Relaxed crystal structures

LaZrAs (P4/nmm), relaxed in r2SCAN:
{"group": "P4/nmm", "origin": 2, "cell": {"a": 4.215, "c": 8.495}, "sites": [["Zr", "2a", 0.75, 0.25, 0], ["As", "2c", 0.25, 0.25, 0.2328], ["La", "2c", 0.25, 0.25, 0.6449]]}

YZrAsS (P4/nmm), relaxed in r2SCAN:
{"group": "P4/nmm", "origin": 2, "cell": {"a": 3.884, "c": 11.037}, "sites": [["Zr", "2c", 0.25, 0.25, 0.122], ["S", "2c", 0.25, 0.25, 0.3728], ["Y", "2c", 0.25, 0.25, 0.6269], ["As", "2c", 0.25, 0.25, 0.8786]]}

LaZr2RuSb (P4/nmm), relaxed in r2SCAN:
{"group": "P4/nmm", "origin": 2, "cell": {"a": 4.506, "c": 11.98}, "sites": [["Ru", "2c", 0.25, 0.25, 0.9976], ["Zr", "4f", 0.75, 0.25, 0.1385], ["Sb", "2c", 0.25, 0.25, 0.3234], ["La", "2c", 0.25, 0.25, 0.6092]]}

YZrAs (P4/nmm), relaxed in r2SCAN:
{"group": "P4/nmm", "origin": 2, "cell": {"a": 4.112, "c": 7.961}, "sites": [["Zr", "2a", 0.75, 0.25, 0], ["As", "2c", 0.25, 0.25, 0.2569], ["Y", "2c", 0.25, 0.25, 0.6414]]}

LaZr4Ru3Sn (P4/nmm), relaxed in r2SCAN:
{"group": "P4/nmm", "origin": 2, "cell": {"a": 4.558, "c": 18.622}, "sites": [["Ru", "2c", 0.25, 0.25, 0.9996], ["Zr", "4f", 0.75, 0.25, 0.0887], ["Ru", "2c", 0.25, 0.25, 0.1758], ["Ru", "2c", 0.25, 0.25, 0.8221], ["Zr", "4f", 0.75, 0.25, 0.2661], ["Sn", "2c", 0.25, 0.25, 0.3841], ["La", "2c", 0.25, 0.25, 0.5729]]}

LaZr4Ru3Sn (P4/nmm), relaxed in PBEsol:
{"group": "P4/nmm", "origin": 2, "cell": {"a": 4.509, "c": 18.48}, "sites": [["Ru", "2c", 0.25, 0.25, 0.9997], ["Zr", "4f", 0.75, 0.25, 0.0885], ["Ru", "2c", 0.25, 0.25, 0.1765], ["Ru", "2c", 0.25, 0.25, 0.8219], ["Zr", "4f", 0.75, 0.25, 0.2659], ["Sn", "2c", 0.25, 0.25, 0.384], ["La", "2c", 0.25, 0.25, 0.5723]]}

La2Zr3Ru2SnTe (P4/nmm), relaxed in r2SCAN:
{"group": "P4/nmm", "origin": 2, "cell": {"a": 4.566, "c": 21.761}, "sites": [["Zr", "2a", 0.75, 0.25, 0], ["Ru", "2c", 0.25, 0.25, 0.075], ["Ru", "2c", 0.25, 0.25, 0.9233], ["Zr", "4f", 0.75, 0.25, 0.1511], ["Sn", "2c", 0.25, 0.25, 0.2537], ["La", "2c", 0.25, 0.25, 0.7164], ["La", "2c", 0.25, 0.25, 0.4197], ["Te", "2c", 0.25, 0.25, 0.5685]]}

BaLaZr3Ru2SnS (P4/nmm), relaxed in r2SCAN:
{"group": "P4/nmm", "origin": 2, "cell": {"a": 4.548, "c": 21.765}, "sites": [["Zr", "2a", 0.75, 0.25, 0], ["Ru", "2c", 0.25, 0.25, 0.075], ["Ru", "2c", 0.25, 0.25, 0.9232], ["Zr", "4f", 0.75, 0.25, 0.1517], ["Sn", "2c", 0.25, 0.25, 0.2539], ["La", "2c", 0.25, 0.25, 0.712], ["Ba", "2c", 0.25, 0.25, 0.4277], ["S", "2c", 0.25, 0.25, 0.5753]]}

BaLaZr3Ru2SnSe (P4/nmm), relaxed in r2SCAN:
{"group": "P4/nmm", "origin": 2, "cell": {"a": 4.576, "c": 22.011}, "sites": [["Zr", "2a", 0.75, 0.25, 0], ["Ru", "2c", 0.25, 0.25, 0.0739], ["Ru", "2c", 0.25, 0.25, 0.9242], ["Zr", "4f", 0.75, 0.25, 0.1493], ["Sn", "2c", 0.25, 0.25, 0.2501], ["La", "2c", 0.25, 0.25, 0.718], ["Ba", "2c", 0.25, 0.25, 0.4245], ["Se", "2c", 0.25, 0.25, 0.5767]]}

BaLaZr3Os2SnS (P4/nmm), relaxed in r2SCAN:
{"group": "P4/nmm", "origin": 2, "cell": {"a": 4.546, "c": 21.92}, "sites": [["Zr", "2a", 0.75, 0.25, 0], ["Os", "2c", 0.25, 0.25, 0.076], ["Os", "2c", 0.25, 0.25, 0.9226], ["Zr", "4f", 0.75, 0.25, 0.1518], ["Sn", "2c", 0.25, 0.25, 0.2549], ["La", "2c", 0.25, 0.25, 0.7098], ["Ba", "2c", 0.25, 0.25, 0.4284], ["S", "2c", 0.25, 0.25, 0.5747]]}

BaYZr3Os2SnS (P4/nmm), relaxed in r2SCAN:
{"group": "P4/nmm", "origin": 2, "cell": {"a": 4.507, "c": 21.479}, "sites": [["Zr", "2a", 0.75, 0.25, 0], ["Os", "2c", 0.25, 0.25, 0.0781], ["Os", "2c", 0.25, 0.25, 0.9204], ["Zr", "4f", 0.75, 0.25, 0.1558], ["Sn", "2c", 0.25, 0.25, 0.2624], ["Y", "2c", 0.25, 0.25, 0.7084], ["Ba", "2c", 0.25, 0.25, 0.4275], ["S", "2c", 0.25, 0.25, 0.5791]]}

BaLaZr3Os2SnS (P4/nmm), relaxed in PBEsol:
{"group": "P4/nmm", "origin": 2, "cell": {"a": 4.496, "c": 21.67}, "sites": [["Zr", "2a", 0.75, 0.25, 0], ["Os", "2c", 0.25, 0.25, 0.0764], ["Os", "2c", 0.25, 0.25, 0.9221], ["Zr", "4f", 0.75, 0.25, 0.1526], ["Sn", "2c", 0.25, 0.25, 0.2556], ["La", "2c", 0.25, 0.25, 0.7073], ["Ba", "2c", 0.25, 0.25, 0.4292], ["S", "2c", 0.25, 0.25, 0.5743]]}

BaLaZr3Os2SnS (I4/mmm), relaxed in r2SCAN:
{"group": "I4/mmm", "cell": {"a": 4.556, "c": 43.653}, "sites": [["Zr", "4c", 0, 0.5, 0], ["Os", "4e", 0, 0, 0.0382], ["Os", "4e", 0, 0, 0.4613], ["Zr", "8g", 0, 0.5, 0.076], ["Sn", "4e", 0, 0, 0.1273], ["La", "4e", 0, 0, 0.3556], ["Ba", "4e", 0, 0, 0.214], ["S", "4e", 0, 0, 0.2875]]}

BaLaZr3Os2SnS (P4/nmm), relaxed in r2SCAN:
{"group": "P4/nmm", "origin": 2, "cell": {"a": 4.565, "c": 43.534}, "sites": [["Zr", "2a", 0.75, 0.25, 0], ["Os", "2c", 0.25, 0.25, 0.038], ["Os", "2c", 0.25, 0.25, 0.9619], ["Zr", "4f", 0.75, 0.25, 0.0762], ["Os", "2c", 0.25, 0.25, 0.1143], ["Os", "2c", 0.25, 0.25, 0.885], ["Zr", "4f", 0.75, 0.25, 0.1524], ["Sn", "2c", 0.25, 0.25, 0.2037], ["La", "2c", 0.25, 0.25, 0.7792], ["Ba", "2c", 0.25, 0.25, 0.2904], ["S", "2c", 0.25, 0.25, 0.711], ["S", "2c", 0.25, 0.25, 0.3639], ["Ba", "2c", 0.25, 0.25, 0.6374], ["La", "2c", 0.25, 0.25, 0.4321], ["Sn", "2c", 0.25, 0.25, 0.5488], ["Zr", "2b", 0.75, 0.25, 0.5]]}

BaLaZr3Os2SnS (P4/nmm), relaxed in r2SCAN:
{"group": "P4/nmm", "origin": 2, "cell": {"a": 4.549, "c": 43.812}, "sites": [["Ba", "2c", 0.25, 0.25, 0.0363], ["S", "2c", 0.25, 0.25, 0.9634], ["S", "2c", 0.25, 0.25, 0.1108], ["Ba", "2c", 0.25, 0.25, 0.8912], ["La", "2c", 0.25, 0.25, 0.1786], ["Sn", "2c", 0.25, 0.25, 0.8043], ["Zr", "4f", 0.75, 0.25, 0.2469], ["Os", "2c", 0.25, 0.25, 0.284], ["Os", "2c", 0.25, 0.25, 0.7152], ["Zr", "4f", 0.75, 0.25, 0.3227], ["Os", "2c", 0.25, 0.25, 0.3609], ["Os", "2c", 0.25, 0.25, 0.6381], ["Zr", "4f", 0.75, 0.25, 0.3986], ["Sn", "2c", 0.25, 0.25, 0.4497], ["La", "2c", 0.25, 0.25, 0.5299]]}
